Relaxed surfaces of TaBO4 (I41/amd)

Miller indices refer to the conventional cell with roughly a = 6.2 Å, c = 5.5 Å. A slab's termination, or an adsorbate's site, needn't be the most stable one. Unless it was free, the lattice is the bulk crystal's, which may come from another functional.

A (100) slab with H added as an adsorbate (B6HO24Ta6, net moment 1 μB), relaxed in r2SCAN with the first 12 atoms held:
37
Lattice="5.4814 0 0 0 6.223 0 0 0 23.3443" pbc="T T F"
O 0.394 1.558 6.222
O 5.078 4.667 6.222
O 3.787 0.473 7.16
B 4.811 1.557 7.178
O 3.786 2.639 7.16
O 1.686 3.586 7.16
B 0.66 4.668 7.178
O 1.684 5.752 7.16
Ta 1.969 1.556 7.344
Ta 3.503 4.668 7.344
O 0.214 1.557 8.443
O 5.258 4.668 8.443
O 2.431 1.565 9.294
O 3.033 4.664 9.309
O 4.362 0.447 10.409
Ta 0.654 1.558 10.42
B 3.411 1.568 10.41
O 4.373 2.675 10.422
O 1.1 3.555 10.428
B 2.052 4.667 10.419
Ta 4.811 4.674 10.429
O 1.101 5.784 10.424
O 2.449 1.572 11.509
O 3.016 4.676 11.538
O 0.192 1.48 12.448
O 5.235 4.66 12.423
Ta 1.98 1.448 13.477
Ta 3.439 4.597 13.497
O 3.772 0.394 13.637
B 4.71 1.516 13.567
O 3.753 2.601 13.555
O 1.628 3.516 13.664
B 0.607 4.593 13.679
O 1.618 5.702 13.815
O 0.176 1.583 14.733
O 5.027 4.519 14.653
H 0.058 2.434 15.182
